Relaxed structures from a DFT study of Zr on Ge's site in Ge (Fd-3m)

They can include metastable forms and reference structures, such as a clean host or a free molecule. Learned potentials proposed many of the starting structures, and made any amorphous part.

A periodic cell (Ge255Zr), relaxed in r2SCAN:
256
Lattice="-11.352 11.352 11.352 11.352 -11.352 11.352 11.352 11.352 -11.352" pbc="T T T"
Ge 11.33 11.248 -8.592
Ge 7.092 7.093 -7.088
Ge 12.769 7.092 -7.094
Ge 9.914 9.924 -7.094
Ge 8.514 5.678 -5.669
Ge 5.709 8.548 -5.671
Ge 11.355 8.517 -5.679
Ge 8.62 11.459 -5.668
Ge 5.678 14.194 -5.679
Ge 7.092 4.259 -4.251
Ge 12.761 4.258 -4.26
Ge 4.277 7.116 -4.256
Ge 9.933 7.103 -4.257
Ge 15.609 7.089 -4.256
Ge 7.156 9.995 -4.284
Ge 4.264 12.772 -4.257
Ge 12.769 9.924 -4.239
Ge 7.084 15.609 -4.239
Ge 2.837 2.843 -2.834
Ge 8.509 2.838 -2.834
Ge 19.864 2.835 -2.837
Ge 5.677 5.684 -2.831
Ge 11.345 5.678 -2.838
Ge 17.025 5.671 -2.839
Ge 2.845 8.516 -2.831
Ge 8.525 8.542 -2.849
Ge 14.189 8.503 -2.83
Ge 5.703 11.364 -2.849
Ge 2.839 14.184 -2.838
Ge 5.664 17.028 -2.83
Ge 9.959 9.995 -1.48
Ge 7.156 12.799 -1.48
Ge 7.087 1.42 -1.412
Ge 12.765 1.419 -1.418
Ge 4.251 4.262 -1.41
Ge 9.927 4.259 -1.416
Ge 15.583 4.258 -1.439
Ge 1.423 7.09 -1.41
Ge 7.103 7.113 -1.427
Ge 12.764 7.093 -1.416
Ge 4.273 9.942 -1.427
Ge 1.42 12.766 -1.416
Ge 4.254 15.603 -1.416
Ge 8.512 0.003 0.002
Ge 14.184 0.001 0.003
Ge 5.666 2.84 0.01
Ge 11.347 2.84 0.001
Ge 16.989 2.833 -0.033
Ge 2.827 5.666 0.022
Ge 8.507 5.684 -0.001
Ge 14.18 5.675 0
Ge 0 8.505 0.01
Ge 5.676 8.515 0
Ge 11.347 8.548 -0.033
Ge 2.845 11.346 -0.001
Ge 8.525 11.364 -0.027
Ge 0.001 14.186 0.001
Ge 5.709 14.186 -0.033
Ge 2.835 17.019 0
Ge 12.771 -1.399 1.444
Ge 18.441 -1.423 1.423
Ge 4.249 1.403 1.427
Ge 9.93 1.422 1.423
Ge 15.602 1.419 1.419
Ge 21.276 1.412 1.416
Ge 1.397 4.236 1.447
Ge 7.086 4.262 1.424
Ge 12.766 4.256 1.421
Ge 18.388 4.265 1.364
Ge 4.253 7.093 1.422
Ge 9.932 7.116 1.399
Ge 15.597 7.098 1.417
Ge 1.423 9.925 1.424
Ge 7.103 9.942 1.402
Ge 12.764 9.931 1.422
Ge -1.418 12.769 1.423
Ge 4.277 12.771 1.399
Ge 1.417 15.605 1.421
Ge 7.092 15.603 1.422
Ge -1.42 18.441 1.419
Ge 4.259 18.436 1.417
Ge 1.426 21.227 1.364
Ge 8.514 -2.84 2.844
Ge 14.187 -2.837 2.848
Ge 5.683 -0.008 2.842
Ge 17.016 -0.007 2.839
Ge 8.51 2.843 2.838
Ge 14.185 2.839 2.84
Ge 19.761 2.817 2.76
Ge 5.654 5.666 2.848
Ge 11.347 5.689 2.826
Ge 17.012 5.68 2.834
Ge 2.827 8.493 2.848
Ge 8.507 8.516 2.83
Ge 14.18 8.515 2.84
Ge 0.003 11.349 2.838
Ge 5.677 11.346 2.83
Ge 11.345 11.353 2.837
Ge 2.85 14.186 2.826
Ge 8.514 14.184 2.837
Ge -0.001 17.024 2.84
Ge 5.676 17.019 2.84
Ge 2.841 19.851 2.834
Ge 11.348 0.012 2.854
Ge 2.8 2.779 2.875
Ge -0.06 5.639 2.876
Ge -2.827 14.187 2.854
Ge 4.311 -1.477 4.25
Ge 1.433 1.137 4.243
Ge -1.703 4.272 4.243
Ge 12.769 -4.258 4.262
Ge 9.932 -1.419 4.263
Ge 15.606 -1.421 4.264
Ge 7.096 1.419 4.259
Ge 12.771 1.423 4.266
Ge 18.436 1.401 4.258
Ge 4.229 4.236 4.279
Ge 9.931 4.264 4.251
Ge 15.605 4.257 4.258
Ge 1.397 7.068 4.279
Ge 7.086 7.09 4.253
Ge 12.766 7.094 4.258
Ge -1.42 9.935 4.259
Ge 4.251 9.925 4.253
Ge 9.927 9.931 4.256
Ge -4.258 12.771 4.263
Ge 1.425 12.77 4.251
Ge 7.092 12.766 4.256
Ge -1.416 15.61 4.266
Ge 4.255 15.605 4.258
Zr 0.531 3.37 5.145
Ge 14.202 -5.663 5.681
Ge 5.708 -2.876 5.682
Ge 11.353 -2.839 5.681
Ge 2.916 -0.103 5.698
Ge 8.513 -0.001 5.68
Ge 14.191 0.001 5.683
Ge 5.675 2.829 5.685
Ge 11.348 2.841 5.674
Ge 2.8 5.639 5.736
Ge 8.51 5.677 5.672
Ge 14.185 5.675 5.676
Ge -2.943 5.755 5.698
Ge -0.01 8.514 5.685
Ge 5.666 8.505 5.675
Ge 11.347 8.513 5.675
Ge 2.837 11.349 5.672
Ge 8.509 11.348 5.677
Ge -2.84 11.352 5.68
Ge -5.678 14.192 5.681
Ge 0.002 14.187 5.674
Ge 5.674 14.186 5.675
Ge 2.836 17.024 5.676
Ge -1.142 1.697 6.818
Ge 12.777 -7.088 7.096
Ge 9.934 -4.26 7.098
Ge 7.098 -1.424 7.098
Ge 12.772 -1.421 7.101
Ge 4.26 1.412 7.103
Ge 9.932 1.418 7.097
Ge 12.771 4.248 7.092
Ge 7.096 4.256 7.096
Ge -1.428 7.099 7.103
Ge 4.249 7.088 7.112
Ge 9.93 7.092 7.093
Ge 15.602 7.096 7.096
Ge -4.263 9.937 7.098
Ge 1.416 9.935 7.096
Ge 7.087 9.926 7.094
Ge 12.765 9.933 7.095
Ge -7.099 12.774 7.098
Ge -1.421 12.771 7.097
Ge 4.253 12.769 7.093
Ge 9.931 12.77 7.095
Ge 7.094 15.604 7.095
Ge 1.433 4.272 7.378
Ge -0.009 0.107 8.408
Ge -2.732 2.83 8.408
Ge 11.355 -5.675 8.518
Ge 8.516 -2.84 8.516
Ge 5.678 -0.007 8.522
Ge 11.351 -0.004 8.518
Ge 8.513 2.835 8.516
Ge 5.683 5.672 8.523
Ge 11.348 5.661 8.502
Ge -2.847 8.517 8.522
Ge 2.833 8.522 8.523
Ge 8.512 8.512 8.512
Ge 14.184 8.512 8.513
Ge -5.679 11.355 8.516
Ge -0.004 11.352 8.516
Ge 5.673 11.351 8.512
Ge 11.348 11.351 8.515
Ge 2.822 14.187 8.502
Ge 2.916 2.817 8.618
Ge -0.022 5.755 8.618
Ge 12.768 -9.933 9.932
Ge 9.932 -7.096 9.932
Ge 7.091 -4.254 9.93
Ge 4.253 -1.423 9.938
Ge 9.933 -1.426 9.94
Ge 1.417 1.401 9.943
Ge 7.098 1.417 9.938
Ge -1.438 4.257 9.943
Ge 9.932 4.252 9.934
Ge -4.262 7.092 9.938
Ge 7.098 7.098 9.937
Ge 12.771 7.071 9.913
Ge -7.093 9.93 9.93
Ge -1.422 9.937 9.938
Ge 4.259 9.937 9.937
Ge 9.93 9.928 9.93
Ge 7.089 12.769 9.93
Ge 4.311 4.265 9.992
Ge 1.426 7.15 9.992
Ge 8.505 -5.68 11.345
Ge 0.003 2.842 11.35
Ge 11.345 8.476 11.319
Ge -8.519 11.344 11.345
Ge 8.505 11.345 11.35
Ge 11.342 -8.523 11.353
Ge 5.673 -2.84 11.354
Ge 2.837 -0.007 11.364
Ge 8.516 -0.001 11.354
Ge 5.708 2.833 11.391
Ge -2.846 5.676 11.364
Ge 2.841 5.68 11.367
Ge 8.514 5.671 11.355
Ge -5.679 8.512 11.354
Ge -0.007 8.548 11.391
Ge 5.673 8.512 11.355
Ge 9.916 -4.264 12.779
Ge 7.091 -1.415 12.769
Ge -1.419 1.42 12.764
Ge 4.257 1.419 12.778
Ge 1.417 4.257 12.775
Ge 7.114 4.258 12.796
Ge -1.42 7.096 12.778
Ge 4.259 7.098 12.783
Ge -4.254 9.93 12.769
Ge 8.505 -2.83 14.195
Ge 5.673 0.001 14.196
Ge 2.836 2.839 14.194
Ge -0.001 5.675 14.194
Ge 5.676 5.675 14.2
Ge 8.506 8.503 14.191
Ge 7.036 -4.202 15.602
Ge 4.231 -1.399 15.609
Ge 1.409 1.423 15.609
Ge -1.416 4.248 15.609
Ge 4.255 4.256 15.614
Ge -4.238 7.071 15.609
Ge 5.637 -2.804 17.034
Ge 2.822 0.012 17.032
Ge 0.002 2.841 17.032
Ge -2.827 5.661 17.032
